Cs4ZnSb2 (R-3m)

This crystal was modelled from Fr4ZnP2 (R-3m; itself a constructed crystal) by replacing P by Sb, then replacing Fr by Cs.

How was it computed?
The geometry is from HSE06 (our DFT code, 480 eV cutoff) under symmetry constraints. Values from r2SCAN (our DFT code), r2SCAN+SOC (our DFT code) and PBEsol+SOC (our DFT code) follow a separate relaxation.

Computing times, on virtual CPUs of a shared AMD EPYC server
Method | k-points | One run
HSE06 (our DFT code) | 5×5×5 | 43 s on 8 CPUs
r2SCAN (our DFT code) | 5×5×5 | 78 s on 1 CPU
PBEsol+SOC (our DFT code) | 5×5×5 | 47 s on 2 CPUs
r2SCAN+SOC (our DFT code) | 5×5×5 | 67 s on 2 CPUs
B1WC (VASP) | 3×3×3 | not given
One run is the wall time to compute the 7-atom cell from scratch, at fixed geometry with those k-points, plus any analysis of its bands, orbitals and charges, which differs between methods. Semilocal runs correct the energies, forces and stresses of B1WC (VASP) for a coarse k-mesh, and a single run's time leaves them out.

Where are the atoms?
The crystal is trigonal (R-3m). Its primitive cell in extended XYZ format, in Å:
7
Lattice="3.2813 5.6833 0 -3.2813 5.6833 0 0 -3.7889 10.1546" pbc="T T T"
Sb 0 0 2.497
Sb 0 7.578 7.658
Zn 0 0 0
Cs 0 0 6.339
Cs 0 7.578 3.816
Cs 0 3.789 1.286
Cs 0 3.789 8.869

What is known of its stability?
At 0 K, HSE06 finds no imaginary vibration at the zone centre.

What does the calculation predict?
Property | HSE06 | r2SCAN | r2SCAN+SOC | PBEsol+SOC
Band gap (eV) | 1.37 | 1.22 | 1.20 | 0.88
Formation energy (eV/atom) | −0.519 | −0.599 | −0.601 | −0.446
Volume per atom (Å³) | 54.11 | 53.42 | 53.38 | 50.58
Bulk modulus (GPa) | n/a | n/a | n/a | 11
Harmonic-mean electron mass (m_e) | n/a | 0.290 | 0.290 | 0.260
Harmonic-mean hole mass (m_e) | n/a | 1.35 | 1.54 | 1.22
Shear modulus (GPa) | n/a | n/a | n/a | 5
Debye temperature from elasticity (K) | n/a | n/a | n/a | 98
Highest TO phonon at Γ (cm⁻¹) | 274 | 281 | n/a | 277

In HSE06 the gap is indirect. AK13 in the program VASP disagrees on the harmonic-mean electron mass, giving 2.831 m_e.